Relaxed structures from a DFT study of the aqueous cleavage of the Si-N bond of Si(OH)3-NHSiH3 (a cluster model of silicon nitride) by HF with HCl; 3 further explicit waters, its parts already together

They can include metastable forms and fragments. Learned potentials proposed many of the starting structures.

The reactants' complex (1 Cl, 1 F, 15 H, 1 N, 6 O and 2 Si atoms, singlet), relaxed in B3LYP-D4 in a continuum of water:
26
pbc="F F F"
O -0.067 -2.85 2.011
Si 0.068 -1.315 1.506
O 1.36 -1.251 0.561
O -0.069 -0.295 2.737
N -1.378 -1.031 0.408
Si -1.492 -1.975 -1.167
F 0.595 2.2 2.755
Cl -1.858 1.795 -0.903
O 0.73 2.749 0.47
O 2.122 0.852 -0.816
O 0.492 1.146 -2.925
H -0.643 -3.074 2.759
H 1.661 -0.447 0.041
H 0.187 0.669 2.728
H -2.238 -1.194 0.956
H -2.834 -1.691 -1.707
H -1.317 -3.393 -0.807
H -0.409 -1.469 -2.023
H 0.661 2.472 1.686
H -1.453 -0.013 0.132
H 1.365 2.113 0.041
H -0.147 2.528 0.056
H 1.618 0.907 -1.676
H 3.064 0.923 -1.037
H 0.3 0.317 -3.391
H -0.318 1.329 -2.395

The products' complex (1 Cl, 1 F, 15 H, 1 N, 6 O and 2 Si atoms, singlet), relaxed in B3LYP-D4 in a continuum of water:
26
pbc="F F F"
O -2.367 -1.756 0.003
Si -1.434 -1.478 -1.287
O -0.119 -2.418 -1.409
O -1.059 0.106 -1.378
N -0.585 1.536 1.012
Si 0.263 3.121 0.68
F -2.371 -1.87 -2.538
Cl 1.541 -0.379 2.324
O 2.158 -1.227 -0.607
O -1.23 -1.881 2.402
O 1.305 0.737 -2.35
H -1.948 -1.78 0.911
H 0.758 -2.052 -1.115
H -0.211 0.374 -1.846
H 0.055 0.879 1.528
H -0.658 3.911 -0.157
H 1.508 2.758 -0.017
H 0.501 3.732 2.001
H -0.856 1.036 0.131
H -1.438 1.64 1.577
H 2.999 -1.71 -0.642
H 2.036 -0.963 0.339
H -1.753 -1.428 3.082
H -0.352 -1.432 2.416
H 1.47 0.464 -3.266
H 1.788 0.082 -1.793

An intermediate (1 Cl, 1 F, 15 H, 1 N, 6 O and 2 Si atoms, singlet), relaxed in B3LYP-D4 in a continuum of water:
26
pbc="F F F"
O 0.752 -0.802 1.388
Si 1.693 0.538 0.974
O 3.248 0.353 0.418
O 0.925 2.023 0.89
N 1.124 0.229 -0.875
Si 1.187 -1.462 -1.516
F 2.192 0.772 2.586
Cl -1.746 0.848 -2.505
O -1.883 -0.537 1.237
O -1.83 1.878 0.456
O -2.819 -1.571 -0.9
H 0.884 -1.11 2.298
H 3.93 0.423 1.102
H 1.043 2.575 1.679
H 0.166 0.576 -1.052
H -0.064 -2.136 -1.138
H 2.369 -2.132 -0.941
H 1.315 -1.366 -2.987
H -1.888 1.707 -0.516
H 1.713 0.835 -1.459
H -0.897 -0.739 1.282
H -1.928 0.474 0.983
H -3.79 -1.568 -0.908
H -0.875 2.07 0.606
H -2.548 -0.845 -1.521
H -2.273 -1.032 0.418
